Relaxed point defects in RbCu2TaSe4 (Ama2)

Each is one defect in a periodic cell, named by the atoms that it adds and removes. Nearby atoms may have rearranged, and its site needn't be the most stable one. Unless it was free, the lattice is the bulk crystal's, which may come from another functional.

Cu in place of one Se atom (Cu13Rb6Se23Ta6, charge -1), loosely relaxed in r2SCAN+rVV10:
48
Lattice="-7.6735 0 5.6625 0 9.5714 -2.8312 -7.6735 0 -11.325" pbc="T T T"
Cu -7.625 9.481 -12.694
Se -7.654 7.432 -11.401
Ta -9.515 2.008 -9.867
Cu -5.716 7.4 -9.944
Cu -5.786 9.46 -8.841
Se -13.372 5.49 -8.601
Se -7.531 1.898 -8.467
Se -11.487 1.98 -8.468
Se -5.651 5.388 -8.464
Rb -9.42 6.053 -8.47
Se -13.349 9.451 -8.53
Ta -13.37 7.408 -7.16
Ta -5.734 7.548 -7.244
Cu -11.359 9.439 -7.077
Cu -9.487 1.924 -7.035
Se -7.705 7.593 -5.79
Se -9.579 3.946 -5.657
Se -11.435 7.434 -5.721
Se -3.806 7.665 -5.735
Se -9.261 0.035 -5.558
Rb -13.381 3.496 -5.643
Rb -5.806 3.555 -5.615
Cu -5.788 7.617 -4.332
Ta -9.527 2.033 -4.193
Cu -7.096 0.288 -4.008
Cu -4.448 0.312 -4.017
Se -11.577 1.894 -2.904
Se -5.826 5.625 -2.9
Rb -9.663 6.104 -2.866
Se -5.877 9.564 -2.855
Rb -1.993 6.068 -2.834
Se -7.648 2.193 -2.68
Se -3.924 2.247 -2.691
Ta -5.826 7.541 -1.476
Cu -9.698 2.025 -1.373
Cu -1.863 2.053 -1.389
Cu -7.873 9.548 -1.395
Se -3.819 7.537 -0.107
Se -1.902 0.044 -0.012
Rb -5.798 3.529 0.007
Se -9.731 4.043 0.002
Se -7.779 7.527 -0.038
Se -9.942 0.121 0.099
Se -1.791 3.978 0.078
Cu -5.772 7.505 1.337
Cu -3.889 0.021 1.422
Ta -9.722 2.126 1.455
Se -7.665 2.024 2.746

Cu in place of one Se atom (Cu13Rb6Se23Ta6, charge -3), loosely relaxed in r2SCAN+rVV10:
48
Lattice="-7.6735 0 5.6625 0 9.5714 -2.8312 -7.6735 0 -11.325" pbc="T T T"
Cu -7.708 9.541 -12.705
Se -7.73 7.522 -11.369
Ta -9.61 2.056 -9.908
Cu -5.743 7.499 -9.932
Cu -5.656 9.564 -8.771
Se -13.516 5.504 -8.609
Se -11.596 1.988 -8.524
Se -7.653 1.976 -8.469
Se -5.681 5.466 -8.463
Se -13.434 9.495 -8.537
Rb -9.347 6.098 -8.434
Ta -13.475 7.442 -7.165
Ta -5.74 7.669 -7.234
Cu -9.636 2.001 -7.059
Cu -11.493 9.473 -7.074
Se -11.51 7.443 -5.771
Se -7.739 7.512 -5.704
Se -9.474 0.045 -5.645
Rb -13.46 3.542 -5.583
Rb -5.809 3.557 -5.634
Se -9.788 3.983 -5.645
Se -3.778 7.592 -5.65
Cu -7.465 0.106 -4.29
Cu -5.789 7.488 -4.324
Cu -4.014 0.134 -4.206
Ta -9.696 2.031 -4.213
Se -7.646 2.064 -2.899
Rb -2.061 6.115 -2.891
Rb -9.749 6.192 -2.889
Se -5.82 9.502 -2.896
Se -11.64 1.851 -2.756
Se -3.882 2.149 -2.842
Se -5.867 5.564 -2.833
Ta -5.824 7.522 -1.458
Cu -9.568 2.061 -1.426
Cu -1.896 2.102 -1.43
Cu -3.881 9.566 -1.427
Se -1.932 0.076 -0.056
Rb -5.832 3.447 -0.063
Se -9.59 4.069 -0.054
Se -3.829 7.546 -0.067
Se -9.687 0.131 0.043
Se -1.939 4.041 0.038
Se -7.789 7.58 -0.042
Ta -9.58 2.143 1.413
Cu -5.815 7.528 1.35
Cu -7.71 0.063 1.473
Se -7.583 2.083 2.833

Cu in place of one Se atom (Cu13Rb6Se23Ta6, charge -2, atomic moments summing to 0.6 μB), loosely relaxed in r2SCAN+rVV10:
48
Lattice="-7.6735 0 5.6625 0 9.5714 -2.8312 -7.6735 0 -11.325" pbc="T T T"
Cu -7.674 9.519 -12.736
Se -7.713 7.5 -11.398
Ta -9.575 2.04 -9.898
Cu -5.776 7.468 -9.941
Cu -5.744 9.529 -8.805
Se -13.492 5.511 -8.62
Se -7.601 1.935 -8.494
Se -11.554 1.999 -8.503
Se -5.691 5.424 -8.471
Rb -9.38 6.081 -8.452
Se -13.387 9.482 -8.54
Ta -5.749 7.61 -7.256
Ta -13.439 7.432 -7.17
Cu -9.572 1.967 -7.068
Cu -11.414 9.443 -7.079
Se -7.747 7.585 -5.753
Se -9.686 3.961 -5.663
Se -11.5 7.436 -5.739
Se -3.803 7.636 -5.699
Se -9.381 0.043 -5.619
Rb -13.422 3.518 -5.622
Rb -5.803 3.541 -5.626
Cu -5.807 7.562 -4.34
Cu -7.342 0.192 -4.154
Ta -9.616 2.03 -4.215
Cu -4.206 0.233 -4.134
Se -5.835 5.594 -2.882
Rb -2.023 6.106 -2.872
Rb -9.721 6.15 -2.887
Se -5.847 9.534 -2.894
Se -11.619 1.872 -2.843
Se -7.665 2.138 -2.785
Se -3.917 2.204 -2.777
Ta -5.83 7.53 -1.484
Cu -9.658 2.042 -1.399
Cu -1.897 2.088 -1.418
Se -7.803 7.548 -0.073
Se -3.845 7.552 -0.08
Se -1.946 0.075 -0.044
Rb -5.82 3.5 -0.039
Se -9.659 4.055 -0.023
Se -9.819 0.122 0.069
Se -1.876 4.021 0.052
Cu -5.83 7.536 1.33
Cu -7.783 0.017 1.435
Cu -3.905 0.017 1.42
Ta -9.658 2.13 1.43
Se -7.633 2.042 2.787

Cu in place of one Ta atom (Cu13Rb6Se24Ta5, charge -4), loosely relaxed in r2SCAN+rVV10:
48
Lattice="-7.6735 0 5.6625 0 9.5714 -2.8312 -7.6735 0 -11.325" pbc="T T T"
Se -7.77 7.587 -11.347
Cu -7.734 0.016 -9.872
Ta -9.613 2.116 -9.936
Cu -5.792 7.655 -9.827
Se -7.635 2.058 -8.554
Se -5.71 5.577 -8.586
Se -11.569 2.058 -8.497
Se -13.548 5.558 -8.52
Se -13.451 9.527 -8.513
Se -9.526 9.554 -8.495
Rb -9.054 6.105 -8.325
Cu -9.571 1.962 -7.089
Ta -13.488 7.512 -7.088
Cu -11.487 9.51 -7.057
Cu -5.74 7.483 -6.997
Cu -7.525 9.374 -6.965
Cu -3.964 9.458 -7.02
Se -5.767 0.163 -5.756
Rb -5.769 3.782 -5.754
Se -9.586 3.942 -5.656
Se -11.52 7.5 -5.723
Rb -13.325 3.587 -5.555
Se -3.647 7.559 -5.576
Se -7.847 7.49 -5.503
Cu -5.741 7.47 -4.377
Ta -9.525 1.976 -4.261
Se -11.498 1.955 -2.86
Se -7.558 1.951 -2.87
Se -3.927 2.027 -2.881
Rb -2.026 6.121 -2.931
Se -5.748 9.467 -2.878
Se -5.65 5.512 -2.792
Rb -9.968 6.153 -2.8
Ta -5.722 7.485 -1.454
Cu -9.497 1.964 -1.442
Cu -1.973 2.1 -1.448
Cu -7.664 9.545 -1.388
Se -7.721 7.493 -0.075
Se -9.609 0.024 0.005
Se -1.975 0.114 -0.037
Rb -5.85 3.429 -0.019
Se -9.565 3.955 -0.04
Se -1.945 4.075 -0.017
Se -3.773 7.578 0.005
Ta -9.633 2.014 1.396
Cu -5.786 7.551 1.389
Cu -3.878 0.04 1.49
Se -7.645 1.992 2.816

Cu in place of one Ta atom (Cu13Rb6Se24Ta5, charge -3, atomic moments summing to 0.8 μB), relaxed in r2SCAN+rVV10:
48
Lattice="-7.6735 0 5.6625 0 9.5714 -2.8312 -7.6735 0 -11.325" pbc="T T T"
Se -7.75 7.595 -11.343
Cu -7.718 0.027 -9.856
Ta -9.618 2.111 -9.936
Cu -5.751 7.637 -9.86
Se -7.641 2.077 -8.555
Se -5.784 5.593 -8.57
Se -11.569 2.047 -8.497
Se -13.532 5.567 -8.508
Se -13.444 9.53 -8.506
Se -9.529 9.567 -8.493
Rb -9.18 6.08 -8.404
Cu -9.572 1.976 -7.087
Ta -13.468 7.519 -7.081
Cu -5.706 7.518 -7.053
Cu -7.548 9.393 -6.955
Cu -11.485 9.53 -7.045
Cu -3.929 9.455 -7.041
Rb -5.738 3.744 -5.752
Se -5.778 0.133 -5.738
Se -9.572 3.952 -5.652
Se -11.487 7.513 -5.717
Rb -13.345 3.593 -5.558
Se -7.706 7.42 -5.64
Se -3.678 7.566 -5.579
Ta -9.523 1.99 -4.258
Cu -5.724 7.51 -4.324
Se -7.558 1.947 -2.86
Se -11.5 1.979 -2.863
Se -3.928 2.023 -2.895
Rb -2.021 6.122 -2.923
Se -5.682 5.532 -2.796
Rb -9.997 6.108 -2.776
Se -5.763 9.48 -2.847
Cu -1.984 2.084 -1.451
Cu -9.509 1.955 -1.44
Ta -5.74 7.487 -1.433
Cu -7.683 9.541 -1.358
Se -7.735 7.496 -0.05
Se -9.608 0.007 0.002
Se -1.959 0.106 -0.026
Rb -5.822 3.452 -0.003
Se -9.559 3.948 -0.041
Se -1.968 4.06 -0.025
Se -3.782 7.565 0.008
Ta -9.631 2.011 1.391
Cu -5.791 7.553 1.398
Cu -3.866 0.021 1.493
Se -7.656 2.002 2.819

Ta in place of one Se atom (Cu12Rb6Se23Ta7, charge +1), loosely relaxed in r2SCAN+rVV10:
48
Lattice="-7.6735 0 5.6625 0 9.5714 -2.8312 -7.6735 0 -11.325" pbc="T T T"
Cu -7.876 8.992 -13.645
Se -7.83 7.933 -11.319
Se -8.733 3.641 -11.03
Cu -5.777 7.756 -9.948
Ta -9.188 1.607 -9.84
Ta -6.611 0.582 -8.719
Se -5.892 5.748 -8.601
Rb -9.666 5.938 -8.583
Se -11.143 2.02 -8.455
Cu -8.794 1.771 -7.231
Ta -5.871 7.649 -7.127
Ta -13.432 7.596 -7.034
Cu -11.438 9.475 -6.851
Rb -12.967 3.672 -5.946
Se -9.263 3.836 -5.834
Se -5.898 0.158 -5.703
Se -11.434 7.383 -5.651
Se -7.793 7.568 -5.657
Se -3.906 7.649 -5.738
Se -9.603 0.039 -5.59
Rb -5.702 3.748 -5.579
Se -13.35 0.226 -5.51
Ta -9.682 2.082 -4.275
Cu -5.823 7.632 -4.245
Cu -3.971 0.17 -4.128
Cu -7.786 0.067 -4.038
Se -2.282 9.498 -3.081
Se -11.833 2.054 -2.911
Rb -9.56 6.113 -2.852
Se -7.801 2.09 -2.756
Se -3.898 2.209 -2.75
Se -5.813 5.675 -2.782
Rb -2.099 5.862 -2.555
Cu -1.82 2.035 -1.38
Cu -9.829 2.106 -1.444
Ta -5.884 7.615 -1.366
Se -5.852 0.033 0.028
Se -9.763 0.164 0.002
Se -9.721 4.1 -0.04
Se -7.911 7.65 -0.035
Rb -5.801 3.563 0.071
Se -4.008 7.667 0.158
Cu -7.815 0.081 1.439
Ta -9.668 2.18 1.411
Cu -3.943 0.084 1.536
Cu -6.086 7.746 1.518
Se -7.639 2.113 2.732
Se -6.14 5.689 2.818

Ta in place of one Se atom (Cu12Rb6Se23Ta7, charge +3), loosely relaxed in r2SCAN+rVV10:
48
Lattice="-7.6735 0 5.6625 0 9.5714 -2.8312 -7.6735 0 -11.325" pbc="T T T"
Cu -7.66 9.489 -12.586
Se -9.267 3.931 -11.273
Se -7.83 7.514 -11.227
Ta -9.456 2.018 -9.88
Cu -5.787 7.482 -9.88
Ta -7.405 9.436 -9.463
Se -9.741 9.407 -8.685
Se -11.454 2.131 -8.544
Se -5.892 5.455 -8.49
Se -13.62 5.557 -8.498
Rb -9.762 5.831 -8.395
Se -13.42 9.46 -8.43
Se -7.406 1.843 -8.269
Ta -5.935 7.549 -7.275
Cu -9.545 1.924 -7.071
Ta -13.473 7.428 -7.059
Cu -11.507 9.39 -6.922
Se -3.958 7.658 -5.892
Se -7.828 7.809 -5.828
Rb -13.2 3.461 -5.663
Rb -5.551 3.675 -5.601
Se -9.471 3.826 -5.6
Se -11.522 7.342 -5.628
Cu -5.867 7.744 -4.376
Ta -9.344 1.868 -4.25
Cu -4.079 0.188 -4.167
Cu -6.789 0.456 -4.166
Se -5.829 5.735 -2.965
Se -11.38 1.882 -2.94
Rb -2.129 6.042 -2.892
Rb -9.511 6.091 -2.857
Se -3.895 2.143 -2.788
Se -7.5 2.263 -2.751
Ta -5.809 7.604 -1.47
Cu -9.51 2.022 -1.434
Cu -1.838 2.006 -1.415
Se -9.611 4.028 -0.078
Se -1.882 0.047 0.035
Se -9.763 0.092 0.032
Se -5.799 0.072 -0.015
Rb -5.797 3.675 -0.032
Se -7.77 7.579 -0.04
Se -3.842 7.576 -0.039
Cu -7.765 0.027 1.45
Ta -9.631 2.126 1.395
Cu -5.819 7.541 1.396
Cu -3.856 0.075 1.476
Se -7.631 2.053 2.759

Ta in place of one Se atom (Cu12Rb6Se23Ta7, charge -1, atomic moments summing to 1.3 μB), relaxed in r2SCAN+rVV10:
48
Lattice="-7.6735 0 5.6625 0 9.5714 -2.8312 -7.6735 0 -11.325" pbc="T T T"
Se -7.67 7.713 -11.179
Cu -7.616 0.028 -9.863
Ta -9.537 2.082 -9.933
Cu -5.555 7.417 -9.874
Ta -6.92 9.464 -9.081
Se -9.526 9.419 -8.768
Se -7.523 2.042 -8.524
Se -11.494 2.079 -8.504
Se -5.766 5.45 -8.476
Se -13.732 5.586 -8.463
Se -13.343 9.498 -8.496
Rb -9.422 5.909 -8.401
Ta -5.988 7.606 -7.225
Cu -9.5 1.922 -7.117
Ta -13.44 7.503 -7.061
Cu -11.325 9.348 -7.089
Se -11.411 7.317 -5.76
Se -3.935 7.741 -5.84
Rb -13.143 3.51 -5.609
Rb -5.673 3.664 -5.614
Se -9.333 3.802 -5.619
Se -7.839 7.553 -5.618
Cu -4.48 0.206 -4.566
Ta -9.213 1.787 -4.286
Cu -5.804 7.609 -4.318
Cu -6.878 0.493 -3.829
Se -11.36 1.837 -3.041
Se -3.996 2.077 -2.857
Rb -2.146 6.132 -2.935
Se -5.758 5.64 -2.844
Rb -9.697 6.05 -2.832
Se -5.84 9.565 -2.824
Se -7.512 2.356 -2.575
Cu -1.979 2.023 -1.45
Cu -9.585 2.057 -1.448
Ta -5.83 7.556 -1.433
Cu -7.867 9.542 -1.429
Se -9.878 0.099 -0.03
Se -1.922 0.065 0.015
Se -9.745 4.029 -0.022
Se -1.854 4.008 -0.036
Se -7.824 7.539 -0.048
Se -3.867 7.556 -0.005
Rb -5.724 3.583 0.075
Ta -9.734 2.075 1.384
Cu -5.878 7.549 1.406
Cu -3.879 0.039 1.497
Se -7.72 1.997 2.746

Ta in place of one Se atom (Cu12Rb6Se23Ta7, charge -3), loosely relaxed in r2SCAN+rVV10:
48
Lattice="-7.6735 0 5.6625 0 9.5714 -2.8312 -7.6735 0 -11.325" pbc="T T T"
Se -7.669 7.792 -11.134
Cu -7.626 0.062 -9.898
Ta -9.555 2.115 -9.932
Cu -5.395 7.401 -9.876
Ta -6.897 9.308 -8.953
Se -9.503 9.378 -8.813
Se -7.535 2.11 -8.588
Se -11.509 2.055 -8.477
Se -5.684 5.4 -8.509
Se -13.329 9.5 -8.504
Rb -9.279 5.894 -8.411
Ta -6.007 7.564 -7.235
Cu -9.482 1.919 -7.108
Cu -11.262 9.243 -7.134
Ta -13.47 7.514 -7.038
Se -11.361 7.154 -5.874
Se -3.902 7.806 -5.813
Rb -12.977 3.519 -5.611
Rb -5.715 3.624 -5.643
Se -9.292 3.777 -5.584
Se -7.852 7.567 -5.578
Cu -4.497 0.209 -4.577
Ta -9.155 1.716 -4.271
Cu -5.794 7.626 -4.328
Cu -6.851 0.535 -3.744
Se -11.374 1.725 -3.069
Rb -2.197 6.197 -2.97
Se -4.025 2.075 -2.865
Se -5.77 5.645 -2.847
Rb -9.725 6.075 -2.845
Se -7.541 2.393 -2.477
Cu -9.661 2.083 -1.454
Cu -2.008 2.074 -1.46
Ta -5.847 7.561 -1.439
Se -7.847 7.557 -0.061
Se -5.851 0.008 0.016
Se -9.877 0.117 -0.021
Se -1.939 0.098 -0.007
Se -9.834 4.06 -0.014
Se -1.974 4.054 -0.046
Se -3.884 7.543 -0.015
Rb -5.682 3.594 0.106
Cu -7.875 0 1.406
Ta -9.763 2.097 1.384
Cu -5.901 7.549 1.403
Cu -3.888 0.04 1.492
Se -7.729 2.039 2.738
Se -6.204 5.608 2.87

Ta in place of one Se atom (Cu12Rb6Se23Ta7, charge +2, atomic moments summing to 0.7 μB), loosely relaxed in r2SCAN+rVV10:
48
Lattice="-7.6735 0 5.6625 0 9.5714 -2.8312 -7.6735 0 -11.325" pbc="T T T"
Cu -7.897 8.9 -13.632
Se -7.831 7.875 -11.33
Se -8.738 3.641 -11.07
Ta -9.162 1.61 -9.886
Cu -5.775 7.713 -9.945
Ta -6.585 0.527 -8.569
Se -5.882 5.735 -8.582
Rb -9.642 5.934 -8.588
Se -11.061 2.019 -8.468
Se -13.776 5.712 -8.502
Cu -8.83 1.815 -7.217
Ta -5.877 7.652 -7.127
Ta -13.41 7.588 -7.028
Cu -11.475 9.504 -6.846
Rb -12.983 3.664 -5.935
Se -9.286 3.863 -5.813
Se -5.912 0.153 -5.746
Se -7.79 7.571 -5.66
Se -3.914 7.671 -5.743
Se -9.646 0.045 -5.586
Rb -5.69 3.765 -5.552
Se -11.425 7.412 -5.641
Se -13.425 0.218 -5.481
Ta -9.692 2.091 -4.272
Cu -5.824 7.652 -4.24
Cu -7.807 0.057 -4.06
Cu -3.97 0.175 -4.148
Se -2.266 9.511 -3.089
Se -11.837 2.06 -2.886
Se -7.8 2.078 -2.778
Se -3.898 2.211 -2.772
Se -5.835 5.696 -2.78
Rb -9.549 6.127 -2.83
Rb -2.169 5.833 -2.583
Cu -9.817 2.103 -1.45
Cu -1.816 2.032 -1.421
Ta -5.876 7.629 -1.355
Se -9.712 4.1 -0.056
Se -5.823 0.048 0.046
Se -9.757 0.161 -0.01
Rb -5.837 3.583 0.031
Se -7.903 7.667 -0.017
Se -3.995 7.662 0.173
Cu -7.808 0.082 1.429
Ta -9.662 2.181 1.392
Cu -6.071 7.762 1.519
Cu -3.899 0.063 1.554
Se -7.629 2.119 2.707

Ta in place of one Se atom (Cu12Rb6Se23Ta7, charge +4, atomic moments summing to 0.7 μB), loosely relaxed in r2SCAN+rVV10:
48
Lattice="-7.6735 0 5.6625 0 9.5714 -2.8312 -7.6735 0 -11.325" pbc="T T T"
Cu -7.663 9.498 -12.58
Se -9.246 3.928 -11.282
Se -7.832 7.534 -11.193
Ta -9.458 2.024 -9.887
Cu -5.745 7.473 -9.895
Ta -7.438 9.446 -9.468
Se -9.767 9.408 -8.693
Se -11.454 2.148 -8.553
Se -5.858 5.487 -8.507
Se -13.655 5.565 -8.491
Rb -9.796 5.817 -8.417
Se -13.434 9.456 -8.437
Se -7.406 1.834 -8.258
Ta -5.895 7.531 -7.233
Cu -9.552 1.925 -7.078
Ta -13.48 7.436 -7.063
Cu -11.532 9.415 -6.921
Se -3.945 7.673 -5.838
Se -7.808 7.794 -5.822
Rb -13.205 3.445 -5.691
Rb -5.536 3.682 -5.606
Se -9.486 3.83 -5.612
Se -11.508 7.358 -5.649
Cu -5.88 7.778 -4.351
Ta -9.365 1.872 -4.27
Cu -4.071 0.182 -4.168
Cu -6.795 0.398 -4.129
Se -5.824 5.756 -2.977
Se -11.377 1.9 -2.936
Rb -2.128 6.023 -2.894
Rb -9.508 6.08 -2.855
Se -3.892 2.141 -2.795
Se -7.494 2.245 -2.797
Ta -5.808 7.609 -1.459
Cu -9.485 2.001 -1.446
Cu -1.836 2.003 -1.415
Se -9.572 4.009 -0.1
Se -1.885 0.043 0.04
Se -9.77 0.078 0.032
Se -5.801 0.09 0.018
Rb -5.785 3.686 -0.042
Se -7.78 7.563 -0.049
Se -3.851 7.581 -0.017
Ta -9.626 2.123 1.388
Cu -5.846 7.537 1.397
Cu -7.781 0.021 1.461
Cu -3.849 0.078 1.494
Se -7.631 2.046 2.754

Ta in place of one Se atom (Cu12Rb6Se23Ta7, charge -2, atomic moments summing to 0.6 μB), loosely relaxed in r2SCAN+rVV10:
48
Lattice="-7.6735 0 5.6625 0 9.5714 -2.8312 -7.6735 0 -11.325" pbc="T T T"
Se -7.664 7.791 -11.16
Ta -9.577 2.11 -9.953
Cu -7.63 0.068 -9.91
Cu -5.518 7.468 -9.86
Ta -6.938 9.435 -8.937
Se -9.538 9.339 -8.76
Se -7.561 2.097 -8.594
Se -11.502 2.053 -8.477
Se -5.764 5.461 -8.513
Se -13.341 9.499 -8.513
Rb -9.362 5.872 -8.395
Ta -6.039 7.598 -7.204
Cu -9.486 1.855 -7.107
Ta -13.464 7.52 -7.055
Cu -11.31 9.298 -7.09
Se -11.417 7.242 -5.796
Se -3.933 7.771 -5.824
Rb -12.987 3.528 -5.598
Se -9.232 3.733 -5.616
Rb -5.668 3.689 -5.644
Se -7.869 7.42 -5.571
Cu -4.435 0.155 -4.609
Ta -9.085 1.714 -4.277
Cu -5.809 7.588 -4.324
Cu -6.707 0.638 -3.744
Se -11.33 1.788 -3.078
Rb -2.176 6.169 -2.962
Se -4.023 2.064 -2.891
Se -5.735 5.631 -2.827
Rb -9.747 6.032 -2.837
Se -5.857 9.56 -2.832
Se -7.504 2.433 -2.48
Cu -9.614 2.07 -1.464
Cu -2.019 2.056 -1.471
Ta -5.842 7.555 -1.437
Cu -7.871 9.559 -1.426
Se -1.98 4.043 -0.062
Se -7.846 7.542 -0.064
Se -9.859 0.098 -0.046
Se -1.945 0.09 -0.013
Se -9.797 4.041 -0.025
Se -3.881 7.559 -0.011
Rb -5.696 3.596 0.121
Ta -9.749 2.079 1.368
Cu -5.902 7.547 1.397
Cu -3.896 0.041 1.483
Se -7.738 2.024 2.743
Se -6.149 5.601 2.873

Ta in place of one Cu atom (Cu11Rb6Se24Ta7, charge +2), loosely relaxed in r2SCAN+rVV10:
48
Lattice="-7.6735 0 5.6625 0 9.5714 -2.8312 -7.6735 0 -11.325" pbc="T T T"
Se -7.804 7.534 -11.305
Ta -9.582 2.07 -9.925
Ta -5.735 7.72 -9.926
Cu -7.625 0.022 -9.798
Se -5.725 5.629 -8.62
Se -11.547 2.032 -8.518
Se -7.597 2.06 -8.512
Se -13.445 5.568 -8.508
Rb -9.713 5.988 -8.519
Se -13.438 9.506 -8.525
Cu -9.575 2.038 -7.099
Ta -13.439 7.518 -7.148
Ta -5.767 7.569 -7.037
Cu -3.787 9.525 -6.987
Cu -7.787 9.529 -6.932
Se -9.628 0.056 -5.662
Rb -13.447 3.426 -5.729
Se -9.59 4.019 -5.687
Se -11.38 7.532 -5.679
Se -7.73 7.482 -5.665
Se -3.794 7.493 -5.679
Se -5.797 0.144 -5.586
Rb -5.724 3.629 -5.645
Ta -9.608 2.088 -4.267
Cu -11.557 0.022 -4.169
Cu -5.758 7.526 -4.233
Se -11.591 2.049 -2.863
Se -7.64 2.021 -2.857
Rb -1.997 6.018 -2.861
Se -3.869 1.986 -2.841
Se -5.73 5.552 -2.833
Rb -9.397 6.012 -2.788
Se -5.742 9.504 -2.836
Cu -9.604 1.992 -1.448
Cu -1.882 1.989 -1.432
Ta -5.75 7.498 -1.419
Cu -7.671 9.558 -1.352
Cu -3.823 9.562 -1.345
Se -9.586 0.026 -0.017
Se -1.872 0.035 0.025
Rb -5.751 3.476 -0.018
Se -9.613 3.977 -0.044
Se -1.913 3.985 -0.043
Se -7.735 7.536 -0.018
Se -3.787 7.54 -0.005
Ta -9.587 2.054 1.39
Cu -5.778 7.531 1.381
Se -7.611 2.026 2.787

Ta in place of one Cu atom (Cu11Rb6Se24Ta7, charge +1, atomic moments summing to 0.6 μB), loosely relaxed in r2SCAN+rVV10:
48
Lattice="-7.6735 0 5.6625 0 9.5714 -2.8312 -7.6735 0 -11.325" pbc="T T T"
Se -7.8 7.533 -11.351
Ta -9.579 2.067 -9.919
Ta -5.744 7.687 -9.933
Cu -7.633 0.027 -9.833
Se -5.744 5.605 -8.603
Se -11.545 2.027 -8.511
Se -7.596 2.051 -8.512
Se -13.454 5.526 -8.538
Rb -9.69 6.03 -8.513
Se -13.435 9.493 -8.539
Ta -13.435 7.48 -7.163
Cu -9.567 2.031 -7.093
Ta -5.764 7.553 -7.036
Cu -3.771 9.538 -6.964
Cu -7.776 9.541 -6.934
Se -9.626 0.057 -5.658
Rb -13.447 3.437 -5.711
Rb -5.736 3.617 -5.658
Se -9.597 4.017 -5.687
Se -11.389 7.542 -5.701
Se -7.735 7.49 -5.655
Se -3.784 7.495 -5.668
Se -5.775 0.11 -5.579
Ta -9.611 2.086 -4.263
Cu -11.562 0.039 -4.176
Cu -5.757 7.517 -4.224
Se -7.641 2.033 -2.853
Se -11.589 2.063 -2.855
Se -3.865 2.008 -2.832
Se -5.731 5.543 -2.822
Rb -9.449 6.034 -2.792
Rb -1.962 6.039 -2.849
Se -5.748 9.501 -2.838
Cu -9.604 2.009 -1.441
Cu -1.876 2.008 -1.425
Ta -5.751 7.496 -1.421
Cu -7.673 9.561 -1.352
Cu -3.83 9.566 -1.346
Se -9.583 0.041 -0.018
Se -1.889 0.046 0.012
Rb -5.751 3.461 -0.015
Se -9.612 3.99 -0.028
Se -1.907 3.997 -0.024
Se -7.737 7.531 -0.027
Se -3.785 7.542 -0.011
Ta -9.586 2.059 1.397
Cu -5.775 7.509 1.37
Se -7.607 2.024 2.793
